Relaxed structures: Pnma PdSi(101) on F-43m GaAs(110)

4 cells of PdSi(101) on 5 of GaAs(110), with [010] along [1-1-2]; the film is strained by +3.7% and −4.0% in the plane and +0.1% along its normal. The learned potential PET-MAD placed the film on the substrate, for up to three pairs of terminations. DFT then relaxed up to 6 Å on each side of the interface, with the rest of the substrate held and the rest of the film rigid, and the same atoms of each slab alone.

The strained slab of Pnma PdSi(101) alone (48 Pd and 48 Si atoms), relaxed in r2SCAN+rVV10:
96
Lattice="3.9949 5.6497 0 -11.9848 11.2994 0 0 0 24" pbc="T T F"
Pd -1.903 3.665 6.719
Pd 0.096 6.485 6.718
Pd -4.369 7.221 6.689
Pd -2.375 10.038 6.688
Pd -6.895 10.726 6.718
Pd -11.366 11.457 6.69
Pd -4.899 13.552 6.717
Pd -9.373 14.277 6.689
Si -3.99 4.84 6.766
Si -1.989 7.66 6.766
Si -8.981 11.897 6.766
Si -6.988 14.724 6.767
Si 0.176 2.539 7.312
Si 2.176 5.363 7.31
Si -6.816 6.775 7.309
Si -4.821 9.598 7.319
Si -0.601 4.858 8.274
Si 1.397 7.683 8.272
Si -7.59 9.096 8.271
Si -5.593 11.922 8.271
Si -3.509 6.734 8.866
Si -1.513 9.56 8.865
Si -10.501 10.973 8.866
Si -8.502 13.798 8.865
Pd -0.575 0.901 9.191
Pd 1.425 3.728 9.19
Pd -3.114 4.398 9.175
Pd -1.114 7.224 9.176
Pd -5.571 7.96 9.19
Pd -3.569 10.792 9.188
Pd -8.108 11.461 9.175
Pd -6.108 14.287 9.176
Pd -0.661 4.922 10.738
Pd -5.14 5.594 10.735
Pd 1.338 7.748 10.738
Pd -3.142 8.419 10.734
Pd -7.65 9.161 10.738
Pd -5.655 11.984 10.737
Pd -10.133 12.657 10.735
Pd -8.136 15.48 10.735
Si -0.201 2.582 10.97
Si 1.796 5.408 10.971
Si -7.193 6.821 10.972
Si -5.195 9.645 10.969
Si -3.093 4.453 11.576
Si -1.096 7.278 11.576
Si -8.087 11.515 11.576
Si -6.089 14.34 11.576
Si -3.799 6.776 12.433
Si -1.802 9.601 12.433
Si -10.79 11.013 12.433
Si -8.793 13.838 12.433
Si 0.313 4.404 13.012
Si 2.31 7.228 13.012
Si -6.679 8.641 13.012
Si -4.681 11.466 13.012
Pd 0.767 2.064 13.265
Pd 2.764 4.889 13.265
Pd -1.738 5.638 13.269
Pd -6.224 6.301 13.265
Pd 0.26 8.463 13.269
Pd -4.227 9.126 13.265
Pd -8.729 9.875 13.269
Pd -6.732 12.7 13.269
Pd -1.311 3.257 14.784
Pd 0.687 6.082 14.784
Pd -3.781 6.813 14.824
Pd -1.784 9.638 14.824
Pd -6.305 10.319 14.784
Pd -10.773 11.05 14.824
Pd -4.307 13.144 14.784
Pd -8.775 13.875 14.824
Si -3.385 4.483 15.152
Si -1.388 7.308 15.152
Si -8.379 11.545 15.152
Si -6.382 14.37 15.152
Si 0.702 2.123 15.733
Si 2.699 4.947 15.733
Si -6.289 6.36 15.733
Si -4.292 9.185 15.733
Si -0.042 4.446 16.639
Si 1.955 7.271 16.639
Si -7.033 8.684 16.639
Si -5.036 11.508 16.639
Si -2.877 6.376 17.208
Si -0.88 9.201 17.208
Si -9.868 10.613 17.208
Si -7.871 13.438 17.208
Pd 0.023 0.485 17.281
Pd 2.021 3.31 17.281
Pd -2.459 3.993 17.282
Pd -0.461 6.818 17.282
Pd -4.971 7.547 17.281
Pd -2.973 10.372 17.281
Pd -7.453 11.055 17.282
Pd -5.455 13.88 17.282
